Relaxed structures from a DFT study of gaseous Ni(OH)(Me-amd); name: (N,N'-dimethylacetamidinato)(hydroxo)nickel

They can include metastable forms and fragments. An ion may have rearranged or come apart. Learned potentials proposed many of the starting structures.

The neutral form of Ni(OH)(Me-amd) (4 C, 10 H, 2 N, 1 Ni and 1 O atoms, triplet), relaxed in ωB97X-D3(BJ):
18
pbc="F F F"
Ni -1.785 -1.096 0.127
O -3.409 -1.524 -0.433
H -3.794 -1.095 -1.201
C 0.774 -1.284 2.031
N -0.077 -0.844 0.95
C 0.304 0.109 0.073
C 1.645 0.784 0.15
N -0.627 0.344 -0.814
C -0.515 1.307 -1.884
H 1.727 -1.717 1.673
H 0.255 -2.066 2.604
H 1.021 -0.469 2.737
H 1.772 1.538 -0.636
H 1.766 1.269 1.131
H 2.447 0.035 0.056
H 0.305 1.067 -2.587
H -1.45 1.306 -2.462
H -0.359 2.337 -1.515

The cation of Ni(OH)(Me-amd) (4 C, 10 H, 2 N, 1 Ni and 1 O atoms, charge +1, quartet), relaxed in ωB97X-D3(BJ):
18
pbc="F F F"
Ni -1.72 -1.117 -0.438
O -3.319 -1.716 -0.421
H -4.15 -1.561 0.036
C 0.614 -1.397 1.868
N -0.081 -0.87 0.719
C 0.383 0.163 0.001
C 1.648 0.904 0.279
N -0.492 0.39 -0.983
C -0.337 1.433 -1.97
H 1.57 -1.85 1.551
H -0.004 -2.163 2.35
H 0.842 -0.593 2.588
H 1.881 1.631 -0.508
H 1.558 1.44 1.238
H 2.486 0.197 0.372
H 0.57 1.253 -2.573
H -1.212 1.441 -2.629
H -0.236 2.416 -1.481

The anion of Ni(OH)(Me-amd) (4 C, 10 H, 2 N, 1 Ni and 1 O atoms, charge -1, doublet), relaxed in ωB97X-D3(BJ):
18
pbc="F F F"
Ni -2.034 -0.828 -0.079
O -3.78 -1.491 -0.158
H -3.773 -2.295 -0.69
C 0.62 -1.169 2.007
N -0.182 -0.709 0.91
C 0.284 0.164 0.033
C 1.689 0.733 0.137
N -0.582 0.477 -0.912
C -0.282 1.409 -1.961
H 1.544 -1.707 1.697
H 0.031 -1.878 2.612
H 0.947 -0.358 2.697
H 1.929 1.412 -0.693
H 1.805 1.287 1.084
H 2.431 -0.082 0.148
H 0.566 1.098 -2.613
H -1.163 1.501 -2.618
H -0.049 2.436 -1.601

The neutral form of Ni(Me-amd) (4 C, 9 H, 2 N and 1 Ni atoms, doublet), relaxed in ωB97X-D3(BJ):
16
pbc="F F F"
Ni 1.369 1.618 1.456
C 1.12 1.248 -1.81
N 0.92 1.052 -0.395
C 0.108 0.129 0.104
C -0.705 -0.833 -0.726
N 0.066 0.121 1.432
C -0.751 -0.813 2.166
H 0.192 1.525 -2.346
H 1.833 2.074 -1.959
H 1.547 0.361 -2.316
H -0.457 -1.87 -0.451
H -0.533 -0.704 -1.802
H -1.777 -0.691 -0.521
H -1.829 -0.726 1.928
H -0.461 -1.869 1.996
H -0.643 -0.62 3.244

The cation of Ni(Me-amd) (4 C, 9 H, 2 N and 1 Ni atoms, charge +1, triplet), relaxed in ωB97X-D3(BJ):
16
pbc="F F F"
Ni 1.39 1.445 1.434
C 2.175 -1.181 -0.252
N 1.384 -0.102 0.31
C 0.082 0.066 0.07
C -0.79 -0.788 -0.792
N -0.346 1.153 0.739
C -1.721 1.607 0.688
H 2.17 -1.137 -1.353
H 3.21 -1.089 0.098
H 1.782 -2.16 0.066
H -1.633 -1.178 -0.202
H -0.24 -1.631 -1.225
H -1.212 -0.182 -1.61
H -2.019 1.835 -0.348
H -2.401 0.831 1.08
H -1.832 2.512 1.296

The anion of Ni(Me-amd) (4 C, 9 H, 2 N and 1 Ni atoms, charge -1, singlet), relaxed in ωB97X-D3(BJ):
16
pbc="F F F"
Ni -2.724 0.892 1.258
C 0.081 1.36 1.89
N -0.822 0.697 0.971
C -0.223 -0.003 -0.006
C -1.165 -0.706 -0.97
N 1.08 -0.078 -0.122
C 1.615 -0.861 -1.21
H -0.509 1.907 2.645
H 0.748 0.643 2.407
H 0.748 2.076 1.371
H -2.214 -0.514 -0.698
H -0.998 -0.358 -2.003
H -0.992 -1.796 -0.961
H 2.719 -0.83 -1.173
H 1.326 -0.492 -2.219
H 1.33 -1.936 -1.18
